Relaxed structures: P63mc GaN(0001)A on Fm-3m Li2O(111)

4 cells of GaN(0001)A on 4 of Li2O(111), with [1-210] along [10-1]; the film is strained by +1.4% and +1.4% in the plane and −0.6% along its normal. The learned potential PET-MAD placed the film on the substrate, for up to three pairs of terminations. DFT then relaxed up to 6 Å on each side of the interface, with the rest of the substrate held and the rest of the film rigid, and the same atoms of each slab alone.

The interface (36 Ga, 56 Li, 36 N and 28 O atoms), relaxed in r2SCAN+rVV10:
156
Lattice="6.4555 0 0 -3.2277 5.5906 0 0 0 56" pbc="T T F"
Li 0.002 1.861 7.336
Li 3.23 1.861 7.336
Li -1.612 4.657 7.336
Li 1.616 4.657 7.336
O -1.611 2.794 7.963
O 1.616 2.794 7.963
O -3.225 5.589 7.963
O 0.003 5.589 7.963
Li 1.618 0.932 8.622
Li 4.846 0.932 8.622
Li 0.004 3.727 8.622
Li 3.232 3.727 8.622
Li 1.614 2.793 9.934
Li 4.842 2.793 9.934
Li 0 5.588 9.934
Li 3.228 5.588 9.934
O 1.619 0.931 10.591
O 4.846 0.931 10.591
O 0.005 3.726 10.591
O 3.232 3.726 10.591
Li 0.001 1.862 11.237
Li 3.229 1.862 11.237
Li -1.613 4.657 11.237
Li 1.615 4.657 11.237
Li 1.614 0.932 12.543
Li 4.842 0.932 12.543
Li 0 3.727 12.543
Li 3.228 3.727 12.543
O 0 1.864 13.202
O 3.228 1.864 13.202
O -1.614 4.659 13.202
O 1.614 4.659 13.202
Li 0 0 13.861
Li 3.228 0 13.861
Li -1.614 2.795 13.861
Li 1.614 2.795 13.861
Li 0 1.864 15.178
Li 3.228 1.864 15.178
Li -1.614 4.659 15.178
Li 1.614 4.659 15.178
O 0 0 15.837
O 3.228 0 15.837
O -1.614 2.795 15.837
O 1.614 2.795 15.837
Li 1.614 0.932 16.496
Li 4.842 0.932 16.496
Li 0 3.727 16.496
Li 3.228 3.727 16.496
Li 0 0 17.814
Li 3.228 0 17.814
Li -1.614 2.795 17.814
Li 1.614 2.795 17.814
O 1.614 0.932 18.473
O 4.842 0.932 18.473
O 0 3.727 18.473
O 3.228 3.727 18.473
Li 0 1.864 19.131
Li 3.228 1.864 19.131
Li -1.614 4.659 19.131
Li 1.614 4.659 19.131
Li 1.614 0.933 20.442
Li 4.842 0.958 20.434
Li -0.029 3.713 20.446
Li 3.257 3.713 20.446
O 0.002 1.85 21.109
O 3.225 1.849 21.109
O -1.614 4.667 21.138
O 1.614 4.681 21.056
Li 1.614 2.832 21.68
Li 0.011 5.582 21.708
Li 3.218 5.583 21.709
Li 4.841 2.785 21.866
Li 1.615 4.657 22.977
Li 0.254 1.758 23.131
Li 2.969 1.754 23.131
Li -1.613 4.822 23.193
O 1.614 2.901 23.555
O 0.075 5.564 23.73
O 3.154 5.565 23.73
O -1.612 2.831 23.798
Li 4.842 0.979 24.148
Li 0.113 3.683 24.237
Li 3.117 3.682 24.236
Ga 0.07 0.055 25.743
Ga 3.159 0.053 25.744
Li 1.613 2.778 25.745
Ga -1.612 2.879 25.836
N 4.843 0.97 26.204
N -0.009 3.796 26.216
N 3.242 3.797 26.217
N 1.615 0.949 26.273
Ga 1.617 0.983 28.181
Ga 4.844 0.969 28.21
Ga 0.022 3.77 28.151
Ga 3.21 3.77 28.151
N -0.003 0.042 28.8
N 3.236 0.042 28.8
N -1.611 2.84 28.781
N 1.616 2.841 28.805
Ga 0.002 0.044 30.746
Ga 3.23 0.044 30.746
Ga -1.612 2.839 30.746
Ga 1.616 2.839 30.746
N 1.616 0.976 31.363
N 4.844 0.976 31.363
N 0.002 3.771 31.363
N 3.23 3.771 31.363
Ga 1.616 0.975 33.321
Ga 4.844 0.975 33.321
Ga 0.002 3.771 33.321
Ga 3.23 3.771 33.321
N 0.002 0.044 33.938
N 3.23 0.044 33.938
N -1.611 2.839 33.938
N 1.616 2.839 33.938
Ga 0.002 0.044 35.896
Ga 3.23 0.044 35.896
Ga -1.612 2.839 35.896
Ga 1.616 2.839 35.896
N 1.616 0.976 36.513
N 4.844 0.976 36.513
N 0.002 3.771 36.513
N 3.23 3.771 36.513
Ga 1.616 0.975 38.471
Ga 4.844 0.975 38.471
Ga 0.002 3.771 38.471
Ga 3.23 3.771 38.471
N 0.002 0.044 39.088
N 3.23 0.044 39.088
N -1.611 2.839 39.088
N 1.616 2.839 39.088
Ga 0.002 0.044 41.046
Ga 3.23 0.044 41.046
Ga -1.612 2.839 41.046
Ga 1.616 2.839 41.046
N 1.616 0.976 41.663
N 4.844 0.976 41.663
N 0.002 3.771 41.663
N 3.23 3.771 41.663
Ga 1.617 0.976 43.627
Ga 4.844 0.98 43.651
Ga -0.001 3.77 43.651
Ga 3.234 3.77 43.651
N 3.221 0.05 44.198
N 0.013 0.05 44.198
N -1.611 2.84 44.194
N 1.616 2.829 44.197
Ga 3.262 0.024 46.208
Ga 6.427 0.025 46.208
Ga 1.616 2.875 46.207
Ga -1.612 2.838 46.256
N 4.845 0.977 46.619
N 0 3.766 46.618
N 3.232 3.768 46.618
N 1.618 0.975 46.783
Ga 1.622 0.984 48.716

The strained slab of P63mc GaN(0001)A alone (36 Ga and 36 N atoms), relaxed in r2SCAN+rVV10:
72
Lattice="6.4555 0 0 -3.2277 5.5906 0 0 0 35.84" pbc="T T F"
Ga 0.045 0.021 6.54
Ga 3.183 0.018 6.541
Ga -1.611 2.896 6.54
N 1.615 0.966 6.793
N 4.842 0.979 6.778
N -0.007 3.778 6.793
N 3.24 3.78 6.793
Ga 1.615 1.02 8.733
Ga 0.037 3.753 8.732
Ga 3.194 3.753 8.733
Ga 4.843 0.979 8.853
N 0.003 0.046 9.374
N 3.228 0.046 9.374
N -1.612 2.843 9.374
N 1.616 2.842 9.404
Ga 0.002 0.048 11.34
Ga 3.23 0.048 11.34
Ga -1.612 2.843 11.34
Ga 1.616 2.843 11.34
N 1.616 0.979 11.958
N 4.844 0.979 11.958
N 0.002 3.775 11.958
N 3.23 3.775 11.958
Ga 1.616 0.979 13.915
Ga 4.844 0.979 13.915
Ga 0.002 3.775 13.915
Ga 3.23 3.775 13.915
N 0.002 0.048 14.533
N 3.23 0.048 14.533
N -1.611 2.843 14.533
N 1.616 2.843 14.533
Ga 0.002 0.048 16.49
Ga 3.23 0.048 16.49
Ga -1.612 2.843 16.49
Ga 1.616 2.843 16.49
N 1.616 0.979 17.108
N 4.844 0.979 17.108
N 0.002 3.775 17.108
N 3.23 3.775 17.108
Ga 1.616 0.979 19.065
Ga 4.844 0.979 19.065
Ga 0.002 3.775 19.065
Ga 3.23 3.775 19.065
N 0.002 0.048 19.683
N 3.23 0.048 19.683
N -1.611 2.843 19.683
N 1.616 2.843 19.683
Ga 0.002 0.048 21.64
Ga 3.23 0.048 21.64
Ga -1.612 2.843 21.64
Ga 1.616 2.843 21.64
N 1.616 0.979 22.258
N 4.844 0.979 22.258
N 0.002 3.775 22.258
N 3.23 3.775 22.258
Ga 1.617 0.98 24.221
Ga 4.844 0.984 24.246
Ga -0.001 3.773 24.245
Ga 3.234 3.773 24.246
N 0.013 0.054 24.792
N 3.221 0.053 24.793
N -1.611 2.843 24.788
N 1.617 2.833 24.792
Ga 3.262 0.028 26.802
Ga 6.427 0.029 26.802
Ga 1.616 2.879 26.802
Ga -1.612 2.841 26.85
N 4.845 0.981 27.213
N 0 3.77 27.213
N 3.232 3.771 27.212
N 1.618 0.979 27.378
Ga 1.622 0.988 29.311
